Relaxed surfaces of K2Te3 (Cmc21)

Miller indices refer to the conventional cell with roughly a = 8.2 Å, b = 10.8 Å, c = 8.2 Å. A slab's termination, or an adsorbate's site, needn't be the most stable one. Unless it was free, the lattice is the bulk crystal's, which may come from another functional.

A (110) slab (8 K and 12 Te atoms), relaxed in r2SCAN+rVV10:
20
Lattice="6.8899 0 0 0 8.0432 0 0 0 27.7036" pbc="T T F"
Te 4.818 4.836 7.603
K 1.418 4.147 7.869
Te 6.276 6.74 8.98
Te 1.801 1.188 9.798
K 5.303 2.217 9.947
K 3.554 6.327 11.103
Te 0.128 5.262 11.213
Te 2.473 2.923 11.913
K 0.829 0.051 13.239
Te 4.281 1.198 13.239
K 6.061 4.072 14.465
Te 2.608 5.22 14.464
Te 4.417 6.944 15.791
Te 6.762 1.241 16.49
K 3.336 2.305 16.6
K 1.586 6.239 17.757
Te 5.088 5.21 17.905
Te 0.613 2.719 18.723
K 5.472 0.125 19.834
Te 2.072 0.815 20.1

A (001) slab (8 K and 12 Te atoms), relaxed in r2SCAN+rVV10 with the first 8 atoms held:
20
Lattice="6.8899 0 0 -1.7591 6.6615 0 0 0 30.5588" pbc="T T F"
Te 2.614 0.617 13
Te 5.202 3.977 13
K 1.733 3.972 14.117
Te 4.477 1.859 14.736
K -0.993 6.072 15.823
Te -0.071 2.685 17.022
Te 2.517 6.045 17.022
K 3.398 2.69 18.139
K -0.931 6.024 7.933
Te -0.136 2.704 8.937
Te 2.482 6.103 8.937
K 3.393 2.694 9.978
Te 0.738 4.738 10.664
K 6.093 0.614 11.761
Te 0.694 4.772 18.74
K 6.093 0.614 19.902
Te 2.58 0.62 21.108
Te 5.19 4.008 21.108
K 1.661 4.027 22.103
Te 4.359 1.95 22.744

A (111) slab (12 K and 18 Te atoms), relaxed in r2SCAN+rVV10 with the first 10 atoms held:
30
Lattice="6.8899 0 0 1.7591 10.4436 0 0 0 30.0894" pbc="T T F"
Te 1.688 3.418 12.91
K 7.883 6.928 13.097
K 5.157 4.275 13.626
Te 4.373 7.834 13.883
K 0.766 0.334 14.754
Te 4.276 1.275 15.498
Te 2.413 3.403 15.648
Te 6.236 8.379 15.946
Te 6.961 5.691 16.47
K 3.492 6.554 17.179
Te 3.424 7.583 7.758
K 1.201 0.554 8.235
Te 4.576 1.534 8.54
K 6.92 8.35 8.488
K 2.789 4.513 9.487
Te 6.089 5.521 10.405
Te 4.164 7.607 10.457
Te 6.18 2.174 10.761
Te 1.796 9.94 11.384
K 3.489 0.322 12.008
Te 1.726 9.675 18.034
K 6.063 2.714 18.26
K 5.216 10.413 18.813
Te 2.589 3.566 19.062
K 7.579 6.551 19.888
Te 4.234 7.389 20.631
Te 2.399 9.49 20.712
Te 4.369 4.117 21.13
Te 5.217 1.482 21.69
K 1.759 2.046 22.205

A (221) slab (16 K and 24 Te atoms), relaxed in r2SCAN+rVV10 with the first 12 atoms held:
40
Lattice="6.8899 0 0 1.7591 17.4111 0 0 0 28.8027" pbc="T T F"
K 5.157 3.609 12.145
Te 6.236 8.214 13.152
K 7.883 13.42 13.935
Te 2.413 3.372 14.334
K 0.766 0.175 14.384
Te 6.961 5.8 14.445
Te 4.373 14.517 14.418
Te 4.276 1.293 14.817
Te 1.688 10.01 14.79
K 3.492 6.834 14.868
K 5.157 11.04 15.222
Te 6.236 15.645 16.23
Te 6.615 16.769 7.903
K 3.212 16.001 7.998
Te 3.578 12.527 8.591
K 7.074 13.409 9.049
Te 6.241 0.593 9.952
K 1.236 5.989 11.109
K 2.862 10.123 11.145
Te 4.618 7.009 11.172
Te 4.291 13.322 11.17
Te 1.88 15.779 11.425
Te 1.69 2.571 11.724
Te 6.169 11.282 11.768
K 5.299 16.8 11.764
K 6.053 3.491 17.045
Te 2.428 10.685 17.381
K 7.589 7.633 17.5
Te 6.902 13.223 17.53
Te 2.588 4.52 17.569
Te 6.839 0.097 17.812
K 3.408 14.217 17.81
Te 4.241 8.635 17.914
K 3.415 0.984 18.366
Te 4.364 5.638 19.395
Te 0.627 0.528 20.465
K 7.258 15.122 20.47
Te 5.23 3.255 20.648
K 1.771 3.895 21.012
Te 3.852 15.656 21.01

A (021) slab (12 K and 18 Te atoms), relaxed in r2SCAN+rVV10 with the first 10 atoms held:
30
Lattice="8.4083 0 0 -4.2042 9.7205 0 0 0 28.3989" pbc="T T F"
K 0 7.674 12.297
K 4.204 2.461 12.816
Te -2.084 5.226 13.915
Te 2.084 5.226 13.915
Te 4.204 7.065 14.295
Te -2.12 9.716 14.461
Te 2.12 9.716 14.461
K 0 2.74 15.443
Te 4.204 1.028 16.029
K 0 7.153 16.102
K 0 0.977 7.966
K 0 5.769 8.459
Te -2.162 8.297 9.388
Te 2.162 8.297 9.388
Te 4.204 0.33 9.768
Te 2.124 3.109 9.848
Te 6.284 3.109 9.848
K 4.204 5.802 10.923
Te 0 4.045 11.44
K 0 0.483 11.599
K 4.204 4.582 16.745
K 4.204 9.127 17.327
Te 2.137 2.142 18.468
Te 6.271 2.142 18.468
Te -2.053 6.571 19.047
Te 2.053 6.571 19.047
Te 0 3.846 19.102
K 0 9.307 19.7
Te 4.204 7.629 20.445
K 4.204 4.135 20.477

A (010) slab (12 K and 18 Te atoms), relaxed in r2SCAN+rVV10:
30
Lattice="8.0432 0 0 0 8.4083 0 0 0 30.0027" pbc="T T F"
K 3.892 0 7.993
K 6.388 4.204 7.991
Te 1.108 2.049 8.408
Te 1.108 6.359 8.408
Te 2.777 4.204 9.109
Te 6.962 0 9.869
Te 5.176 2.114 10.553
Te 5.176 6.294 10.553
K 2.237 0 11.247
K 8.016 4.204 11.332
K 3.979 4.204 13.211
K 6.294 0 13.311
Te 1.156 2.122 13.984
Te 1.156 6.287 13.984
Te 2.893 0 14.696
Te 6.915 4.204 15.307
Te 5.177 2.082 16.019
Te 5.177 6.326 16.019
K 2.272 4.204 16.691
K 8 0 16.792
K 3.995 0 18.671
K 6.259 4.204 18.755
Te 1.155 2.09 19.45
Te 1.155 6.319 19.45
Te 2.941 4.204 20.134
Te 6.798 0 20.894
Te 5.13 2.155 21.594
Te 5.13 6.254 21.594
K 2.367 0 22.011
K 7.914 4.204 22.01

A (112) slab (16 K and 24 Te atoms), relaxed in r2SCAN+rVV10 with the first 19 atoms held:
40
Lattice="6.8899 0 0 -3.3716 15.5626 0 0 0 30.5778" pbc="T T F"
Te -0.758 13.548 12.263
Te 4.172 8.782 12.469
Te 1.688 3.996 13.332
Te 1.83 10.671 14
K 0.766 0.477 14.056
K 5.157 4.569 14.291
Te 1.105 13.381 14.391
K 0.993 7.248 14.666
K -1.639 11.253 14.953
Te 4.276 1.12 15.068
Te 4.373 7.845 15.706
Te 2.413 3.08 15.912
Te 3.447 13.856 16.775
Te 0.071 4.968 17.442
K 2.525 10.336 17.499
K 0.026 14.429 17.733
Te -0.654 7.678 17.833
K 6.124 1.546 18.109
K 3.492 5.55 18.396
K 0.919 2.774 8.031
Te 4.391 3.638 8.679
Te 3.403 9.7 9.928
K 2.749 6.218 10.498
Te 0.036 0.777 10.632
K -0.01 10.159 10.833
Te 6.076 3.468 10.926
K 2.801 12.909 11.334
K 3.45 1.314 11.43
Te -0.835 6.815 11.671
Te -0.827 10.971 18.553
Te 2.617 2.145 19.218
Te -2.752 12.878 19.268
Te 1.749 8.228 20.335
K 0.787 4.738 20.967
Te 1.835 14.81 20.969
K -1.629 8.711 21.109
Te 4.404 1.928 21.337
K -1.63 15.245 21.645
Te 4.333 5.206 21.927
Te 2.614 7.199 22.748

A (011) slab (16 K and 24 Te atoms), relaxed in r2SCAN+rVV10 with the first 16 atoms held:
40
Lattice="8.4083 0 0 0 13.56 0 0 0 28.201" pbc="T T F"
Te 2.084 8.104 11.747
Te 6.325 8.104 11.747
K 0 2.505 12.264
K 4.204 5.14 12.441
Te 2.084 13.218 12.974
Te 6.325 13.218 12.974
Te 4.204 8.555 13.57
K 0 10.364 13.588
Te 4.204 1.265 13.946
K 0 6.582 14.255
Te 2.12 3.709 14.985
Te 6.288 3.709 14.985
K 4.204 11.67 15.502
K 0 0.746 15.679
Te 2.12 8.823 16.212
Te 6.288 8.823 16.212
K 0 1.766 7.883
Te 2.124 12.405 8.544
Te 6.285 12.405 8.544
K 4.204 6.825 9.14
K 0 9.672 9.189
Te 2.157 4.066 9.623
Te 6.252 4.066 9.623
K 4.204 1.138 10.302
Te 0 12.926 10.284
Te 0 5.543 10.609
K 4.204 11.03 11.035
Te 0 4.22 16.765
K 4.204 5.949 16.812
Te 0 10.336 17.337
K 4.204 2.194 17.512
Te 2.041 12.826 18.319
Te 6.367 12.826 18.319
K 0 7.159 18.672
K 4.204 9.838 18.889
Te 2.052 4.479 19.418
Te 6.356 4.479 19.418
K 0 1.68 19.972
Te 4.204 13.219 19.995
Te 4.204 5.857 20.438

A (101) slab (16 K and 24 Te atoms), relaxed in r2SCAN+rVV10 with the first 10 atoms held:
40
Lattice="10.917 0 0 0 11.6358 0 0 0 27.2096" pbc="T T F"
K 6.509 1.563 12.959
K 9.866 7.381 12.959
Te 3.046 1.991 13.406
Te 2.412 7.808 13.406
Te 1.695 5.077 13.617
Te 7.153 5.103 13.592
Te 3.764 10.895 13.617
Te 9.222 10.921 13.592
K 9.951 2.742 14.192
K 6.425 8.56 14.192
Te 9.135 5.069 7.765
Te 7.241 10.887 7.765
K 6.819 2.56 8.409
K 9.556 8.378 8.409
K 0.965 4.44 9.998
K 4.493 10.258 9.998
Te 8.524 4.931 10.464
Te 7.851 10.749 10.464
Te 3.695 2.224 10.618
Te 1.763 8.042 10.618
Te 9.262 2.197 10.855
Te 7.113 8.015 10.855
K 4.481 5.681 11.366
K 0.978 11.499 11.366
K 4.398 4.32 15.908
K 1.061 10.137 15.908
Te 7.857 4.715 16.254
Te 8.519 10.533 16.254
Te 1.609 2.135 16.449
Te 3.85 7.953 16.449
Te 7.2 1.975 16.568
Te 9.175 7.793 16.568
K 1.015 5.626 17.124
K 4.444 11.444 17.124
K 9.876 1.1 18.687
K 6.499 6.918 18.687
Te 2.304 1.767 19.12
Te 3.154 7.585 19.12
Te 3.77 4.873 19.377
Te 1.688 10.691 19.377

A (130) slab (16 K and 24 Te atoms), relaxed in r2SCAN+rVV10:
40
Lattice="8.0432 0 0 0 13.743 0 0 0 30.4844" pbc="T T F"
K 3.963 9.596 7.908
Te 1.101 8.166 9.16
Te 4.773 12.697 9.274
K 6.488 5.886 9.602
Te 6.714 10.737 9.64
Te 2.847 6.429 10.561
Te 1.223 4.167 10.848
K 2.147 11.05 11.039
Te 5.259 8.898 11.143
K 4.049 1.914 11.172
Te 1.143 0.446 12.554
K 0.065 7.291 12.696
Te 5.211 5.135 12.776
K 6.246 12.039 12.828
Te 6.99 2.931 13.036
Te 2.856 12.578 14.105
K 2.314 3.436 14.262
Te 1.156 10.324 14.332
Te 5.222 1.278 14.53
K 3.993 8.086 14.465
Te 1.2 6.439 15.954
K 8.014 13.374 16.019
K 6.336 4.281 16.223
Te 5.177 11.136 16.153
Te 6.877 8.882 16.379
Te 2.968 4.785 17.448
Te 1.19 2.581 17.708
K 2.225 9.421 17.657
K 4.086 0.426 17.788
Te 5.165 7.27 17.93
K 0.027 5.803 19.312
Te 1.238 12.561 19.341
K 6.168 10.409 19.446
Te 5.245 3.55 19.636
Te 6.869 1.287 19.923
Te 2.692 10.723 20.844
K 2.466 1.83 20.882
Te 0.752 8.763 21.211
Te 5.123 13.294 21.324
K 7.985 11.864 22.576

A (131) slab (16 K and 24 Te atoms), relaxed in r2SCAN+rVV10 with the first 12 atoms held:
40
Lattice="10.5907 0 0 2.7706 11.3012 0 0 0 28.8326" pbc="T T F"
Te 1.967 1.91 12.195
Te 8.452 0.027 12.42
Te 6.421 9.643 13.75
Te 2.286 7.822 13.949
Te 3.757 1.128 14.246
K 11.181 4.593 14.158
K 7.043 2.745 14.397
Te 4.816 6.859 14.783
K 3.227 11.151 14.884
K 9.768 9.281 14.98
Te 8.076 6.137 15.279
Te 3.97 4.254 15.504
Te 3.424 10.567 7.525
K 2.014 7.496 8.038
K 8.171 5.757 8.289
Te 5.807 9.582 8.481
K 8.496 0.643 8.976
Te 9.312 9 8.978
Te 5.187 7.039 9.412
Te 6.806 3.475 10.611
Te 10.941 5.419 10.561
K 5.01 0.272 11.023
Te 11.019 8.199 11.077
K 3.733 9.846 11.247
Te 9.277 2.65 11.725
K 7.755 6.881 11.802
K 3.677 4.998 11.887
Te 9.732 2.506 16.932
Te 5.658 0.8 17.086
K 6.748 8.921 17.227
Te 9.818 5.326 17.287
K 2.414 7.106 17.33
K 2.477 2.097 17.973
K 6.533 4.195 18.05
Te 10.834 11.041 18.035
Te 3.691 10.248 18.51
Te 9.961 8.405 18.6
Te 4.198 6.143 20.129
Te 5.175 8.707 20.307
K 12.372 8.677 21
